Relaxed structures: I41/amd Mo2N(001) on Imma Zn2SnO4(001) [spinel (100)]

2 cells of Mo2N(001) on 1 of Zn2SnO4(001), with [1-10] along [100]; the film is strained by +3.6% and −0.6% in the plane and −1.3% along its normal. The learned potential PET-MAD placed the film on the substrate, for up to three pairs of terminations. DFT then relaxed up to 6 Å on each side of the interface, with the rest of the substrate held and the rest of the film rigid, and the same atoms of each slab alone.

The interface (24 Mo, 12 N, 48 O, 12 Sn and 24 Zn atoms), relaxed in r2SCAN+rVV10:
120
Lattice="5.9844 0 0 0 6.236 0 0 0 50.4" pbc="T T F"
O 1.336 4.676 7.234
O 4.644 4.676 7.23
O 1.316 1.557 7.296
O 4.663 1.557 7.295
Sn 5.982 3.121 7.443
Sn 5.983 6.23 7.442
Zn 2.992 4.674 8.411
O 5.979 0.104 9.449
Zn 1.52 1.557 9.442
Zn 4.455 1.558 9.438
O 5.981 3.012 9.45
O 2.989 0.082 9.564
O 2.988 3.032 9.565
Zn -0.001 4.676 10.476
O 1.601 1.558 11.61
O 4.383 1.558 11.611
Sn 2.993 3.117 11.615
Sn 2.992 6.235 11.615
O 1.602 4.675 11.656
O 4.38 4.677 11.655
Zn 0 1.559 12.839
O 2.992 3.224 13.655
O 2.992 6.13 13.655
Zn 1.496 4.677 13.782
Zn 4.488 4.677 13.782
O 0 3.224 13.909
O 0 6.13 13.909
Zn 2.992 1.559 14.725
Sn 0 0 15.947
Sn 0 3.118 15.947
O 1.399 4.677 15.941
O 4.585 4.677 15.941
O 1.399 1.559 15.953
O 4.585 1.559 15.953
Zn 2.992 4.677 17.169
O 0 0.106 17.985
O 0 3.013 17.985
Zn 1.496 1.559 18.112
Zn 4.488 1.559 18.112
O 2.992 0.106 18.239
O 2.992 3.013 18.239
Zn 0 4.677 19.055
Sn 2.992 0 20.277
O 1.593 1.559 20.271
O 4.391 1.559 20.271
Sn 2.992 3.118 20.277
O 1.593 4.677 20.282
O 4.391 4.677 20.282
Zn 0 1.559 21.498
O 2.992 3.224 22.315
O 2.992 6.13 22.315
Zn 1.496 4.677 22.442
Zn 4.488 4.677 22.442
O 0 3.224 22.568
O 0 6.13 22.568
Zn 2.992 1.559 23.385
Sn 0 0 24.606
O 1.399 1.559 24.612
O 4.585 1.559 24.612
Sn 0 3.118 24.606
O 1.399 4.677 24.601
O 4.585 4.677 24.601
Zn 2.992 4.677 25.828
O 0.005 0.112 26.655
Zn 1.523 1.559 26.718
O 0.005 3.007 26.656
Zn 4.494 1.558 26.766
O 3.001 0.102 26.91
O 3.003 3.015 26.903
Zn 0.015 4.679 27.699
O 1.62 1.562 28.883
Sn 2.97 3.133 28.93
O 4.376 4.676 28.923
Sn 2.967 6.222 28.939
O 4.359 1.561 29.012
O 1.57 4.674 29.028
Zn 0.126 1.603 30.06
O 3.028 3.191 31.002
Zn 4.595 4.676 30.971
O 3.012 6.119 31.02
O 5.926 6.198 31.143
O 5.936 3.2 31.209
Zn 1.405 4.695 31.292
Zn 4.074 1.532 31.675
N 1.395 1.574 33.11
Mo 5.894 0.121 33.233
N 4.372 4.682 33.17
Mo 5.837 3.09 33.335
Mo 2.788 3.161 33.261
Mo 2.829 6.16 33.369
Mo 4.359 1.566 35.026
Mo 1.316 4.673 35.029
Mo 1.331 1.532 35.192
Mo 4.328 4.603 35.228
N 2.81 3.08 35.309
N 5.791 6.195 35.3
Mo 5.816 3.088 37.019
Mo 2.825 6.221 37.017
N 4.316 1.532 37.121
N 1.321 4.649 37.129
Mo 2.8 3.072 37.342
Mo 5.791 6.191 37.333
Mo 1.33 1.532 38.925
Mo 4.322 4.649 38.925
N 5.772 3.045 39.104
N 2.779 6.162 39.104
Mo 4.307 1.49 39.215
Mo 1.314 4.608 39.215
N 1.28 1.512 40.974
N 4.272 4.63 40.974
Mo 2.769 3.098 41.075
Mo 5.761 6.216 41.075
Mo 5.814 3.064 41.207
Mo 2.822 6.182 41.207
Mo 1.418 1.44 42.948
Mo 4.291 1.54 42.877
Mo 4.41 4.558 42.948
Mo 1.299 4.658 42.877
N 5.767 0.009 43.214
N 2.775 3.127 43.214

The strained slab of I41/amd Mo2N(001) alone (24 Mo and 12 N atoms), relaxed in r2SCAN+rVV10:
36
Lattice="5.9844 0 0 0 6.236 0 0 0 24" pbc="T T F"
N 1.275 1.432 6.895
N 4.268 4.55 6.895
Mo 2.784 2.974 7.153
Mo 5.777 6.092 7.153
Mo 5.76 2.988 7.261
Mo 2.768 6.106 7.261
Mo 4.272 1.425 8.884
Mo 1.28 4.543 8.884
Mo 1.256 1.429 9.03
Mo 4.248 4.547 9.03
N 2.755 2.985 9.14
N 5.748 6.103 9.14
Mo 5.749 2.99 10.895
Mo 2.756 6.108 10.895
N 4.25 1.422 11
N 1.258 4.54 11
Mo 2.755 2.962 11.209
Mo 5.747 6.08 11.209
Mo 1.271 1.422 12.796
Mo 4.264 4.54 12.796
N 5.713 2.935 12.975
N 2.721 6.053 12.975
Mo 4.248 1.381 13.085
Mo 1.256 4.499 13.085
N 1.222 1.403 14.845
N 4.214 4.521 14.845
Mo 2.711 2.989 14.946
Mo 5.703 6.107 14.946
Mo 5.756 2.955 15.078
Mo 2.763 6.073 15.078
Mo 4.233 1.431 16.747
Mo 1.241 4.549 16.747
Mo 1.36 1.331 16.818
Mo 4.352 4.449 16.818
N 2.717 3.018 17.084
N 5.709 6.136 17.084

The interface (24 Mo, 12 N, 48 O, 12 Sn and 24 Zn atoms), relaxed in r2SCAN+rVV10:
120
Lattice="5.9844 0 0 0 6.236 0 0 0 50.4" pbc="T T F"
Zn 2.978 4.676 7.066
O 5.98 0.123 7.315
O 5.983 2.992 7.316
O 2.989 0.202 7.505
Zn 1.309 1.557 7.458
Zn 4.669 1.558 7.452
O 2.989 2.913 7.504
Zn 5.981 4.676 8.181
O 1.63 4.675 9.541
O 4.353 4.677 9.544
Sn 2.992 0.018 9.615
O 1.607 1.558 9.617
O 4.376 1.558 9.618
Sn 2.992 3.098 9.614
Zn 0.001 1.558 10.816
O 2.992 3.232 11.648
O 2.992 6.123 11.648
Zn 1.496 4.677 11.742
Zn 4.488 4.677 11.742
O 0 3.224 11.869
O 0 6.13 11.869
Zn 2.992 1.559 12.685
Sn 0 0 13.907
O 1.399 1.559 13.913
O 4.585 1.559 13.913
Sn 0 3.118 13.907
O 1.399 4.677 13.901
O 4.585 4.677 13.901
Zn 2.992 4.677 15.129
O 0 0.106 15.945
O 0 3.013 15.945
Zn 1.496 1.559 16.072
Zn 4.488 1.559 16.072
O 2.992 0.106 16.199
O 2.992 3.013 16.199
Zn 0 4.677 17.015
Sn 2.992 0 18.237
O 1.593 1.559 18.231
O 4.391 1.559 18.231
Sn 2.992 3.118 18.237
O 1.593 4.677 18.242
O 4.391 4.677 18.242
Zn 0 1.559 19.459
O 2.992 3.224 20.275
O 2.992 6.13 20.275
Zn 1.496 4.677 20.402
Zn 4.488 4.677 20.402
O 0 3.224 20.529
O 0 6.13 20.529
Zn 2.992 1.559 21.345
Sn 0 0 22.567
O 1.399 1.559 22.572
O 4.585 1.559 22.572
Sn 0 3.118 22.567
O 1.399 4.677 22.561
O 4.585 4.677 22.561
Zn 2.992 4.677 23.788
O 0 0.106 24.604
O 0 3.013 24.604
Zn 1.496 1.559 24.731
Zn 4.488 1.559 24.731
O 2.992 0.106 24.858
O 2.992 3.013 24.858
Zn 0 4.677 25.674
O 1.6 1.55 26.892
O 4.386 1.551 26.89
Sn 2.993 3.124 26.893
O 1.593 4.686 26.905
O 4.393 4.686 26.909
Sn 2.995 6.232 26.879
Zn 5.982 1.48 28.082
O 2.99 3.248 28.928
O 2.99 6.141 28.925
O 0.003 3.213 29.041
Zn 1.5 4.721 29.06
Zn 4.471 4.714 29.083
O 5.979 6.129 29.314
Zn 2.98 1.576 29.955
Sn 0.012 3.016 31.018
O 1.456 1.556 31.245
O 4.534 1.58 31.177
O 1.395 4.546 31.21
O 4.618 4.525 31.265
Sn -0.001 6.167 31.39
N 0.026 3.006 33.241
N 3.015 6.125 33.2
Mo 4.494 1.316 33.371
Mo 1.572 4.661 33.375
Mo 1.531 1.462 33.488
Mo 4.534 4.566 33.483
Mo 3.018 3.034 35.124
Mo 0.054 6.114 35.157
Mo 0.015 2.999 35.336
Mo 3.023 6.132 35.3
N 4.521 1.444 35.418
N 1.524 4.543 35.431
Mo 1.532 1.447 37.14
Mo 4.507 4.573 37.142
N 3.015 3.007 37.245
N 0.026 6.122 37.248
Mo 4.508 1.425 37.461
Mo 1.516 4.556 37.466
Mo 0.036 3.008 39.048
Mo 3.028 6.126 39.048
N 1.486 1.403 39.227
N 4.478 4.521 39.227
Mo 3.013 2.966 39.338
Mo 0.02 6.084 39.338
N 5.971 2.988 41.097
N 2.978 6.106 41.097
Mo 4.467 1.457 41.198
Mo 1.475 4.575 41.198
Mo 1.528 1.423 41.33
Mo 4.52 4.54 41.33
Mo 2.997 3.016 43
Mo 0.005 6.134 43
Mo 0.124 2.916 43.071
Mo 3.116 6.034 43.071
N 4.473 1.485 43.336
N 1.481 4.603 43.336
